Relaxed structures: Im-3m Ta(110) on R-3m As(0001)

8 cells of Ta(110) on 5 of As(0001), with [001] along [10-10]; the film is strained by +1.0% and −1.0% in the plane and +0.2% along its normal. The learned potential PET-MAD placed the film on the substrate, for up to three pairs of terminations. DFT then relaxed up to 6 Å on each side of the interface, with the rest of the substrate held and the rest of the film rigid, and the same atoms of each slab alone.

The interface (As40Ta40), relaxed in r2SCAN+rVV10:
80
Lattice="0 6.5218 0 -9.4134 -3.2609 0 0 0 38.4" pbc="T T F"
As -9.409 -3.258 7.511
As -7.526 0.003 7.511
As -3.76 0.003 7.511
As -5.643 3.264 7.511
As -1.878 3.264 7.511
As -7.527 -2.171 8.805
As -9.409 1.09 8.805
As -5.644 1.09 8.805
As -1.879 1.09 8.805
As -3.761 4.351 8.805
As -5.647 -1.087 11.103
As -7.53 2.174 11.103
As -3.765 2.174 11.103
As 0.001 2.174 11.103
As -1.882 5.435 11.103
As -7.531 0 12.383
As -3.765 0 12.383
As 0 0 12.383
As -5.648 3.261 12.383
As -1.883 3.261 12.383
As -7.531 -2.174 14.674
As -5.648 1.087 14.674
As -1.883 1.087 14.674
As -3.765 4.348 14.674
As 0 4.348 14.674
As -7.525 2.177 15.934
As -3.76 2.182 15.871
As -0.007 2.183 15.968
As -5.664 -1.206 16.066
As -1.868 5.338 16.061
As -7.702 -0.141 18.007
As -9.305 3.112 17.986
As -5.557 3.278 18.019
As -1.984 3.223 18.086
As -3.818 0.373 18.672
As -7.416 -2.313 19.291
As -3.779 4.464 19.283
As -0.117 4.192 19.35
As -5.999 0.606 19.798
As -1.274 0.607 19.949
Ta -3.628 0.611 21.459
Ta -8.381 -2.644 21.712
Ta -6.006 -1.118 21.75
Ta -8.261 0.632 21.708
Ta -5.992 2.327 21.688
Ta -1.269 2.351 21.751
Ta -3.642 3.802 21.778
Ta -1.234 5.38 21.794
Ta -8.326 -1.016 24.04
Ta -3.634 -1.009 23.982
Ta -5.971 0.609 23.994
Ta -1.279 0.613 24.024
Ta -8.328 2.238 24.041
Ta -3.63 2.198 24.034
Ta -5.968 3.862 24.052
Ta -1.285 3.865 24.075
Ta -8.331 -2.652 26.339
Ta -5.977 -1.022 26.339
Ta -8.331 0.608 26.339
Ta -3.624 0.608 26.339
Ta -5.977 2.239 26.339
Ta -1.27 2.239 26.339
Ta -3.624 3.869 26.339
Ta -1.27 5.5 26.339
Ta -8.329 -1.023 28.704
Ta -3.623 -1.023 28.704
Ta -5.976 0.607 28.704
Ta -1.269 0.607 28.704
Ta -8.329 2.238 28.704
Ta -3.623 2.238 28.704
Ta -5.976 3.868 28.704
Ta -1.269 3.868 28.704
Ta -8.324 -2.655 30.917
Ta -5.971 -1.025 30.917
Ta -8.324 0.606 30.917
Ta -3.617 0.606 30.917
Ta -5.971 2.236 30.917
Ta -1.264 2.236 30.917
Ta -3.617 3.866 30.917
Ta -1.264 5.497 30.917

The strained slab of Im-3m Ta(110) alone (Ta40), relaxed in r2SCAN+rVV10:
40
Lattice="0 6.5218 0 -9.4134 -3.2609 0 0 0 22.4" pbc="T T F"
Ta -8.375 -2.625 6.643
Ta -6.021 -0.994 6.643
Ta -8.375 0.636 6.643
Ta -3.669 0.636 6.643
Ta -6.021 2.267 6.643
Ta -1.315 2.267 6.643
Ta -3.668 3.897 6.643
Ta -1.315 5.527 6.643
Ta -8.374 -0.994 8.881
Ta -3.668 -0.994 8.881
Ta -6.021 0.636 8.881
Ta -1.315 0.636 8.881
Ta -8.375 2.266 8.881
Ta -3.668 2.267 8.881
Ta -6.021 3.897 8.881
Ta -1.315 3.897 8.881
Ta -8.375 -2.625 11.202
Ta -6.022 -0.995 11.202
Ta -8.375 0.636 11.202
Ta -3.668 0.636 11.202
Ta -6.022 2.266 11.202
Ta -1.315 2.266 11.202
Ta -3.668 3.897 11.202
Ta -1.315 5.527 11.202
Ta -8.374 -0.995 13.567
Ta -3.667 -0.995 13.567
Ta -6.02 0.635 13.567
Ta -1.314 0.635 13.567
Ta -8.374 2.265 13.567
Ta -3.667 2.265 13.567
Ta -6.02 3.896 13.567
Ta -1.314 3.896 13.567
Ta -8.368 -2.628 15.78
Ta -6.015 -0.997 15.78
Ta -8.368 0.633 15.78
Ta -3.662 0.633 15.78
Ta -6.015 2.264 15.78
Ta -1.308 2.264 15.78
Ta -3.662 3.894 15.78
Ta -1.308 5.524 15.78
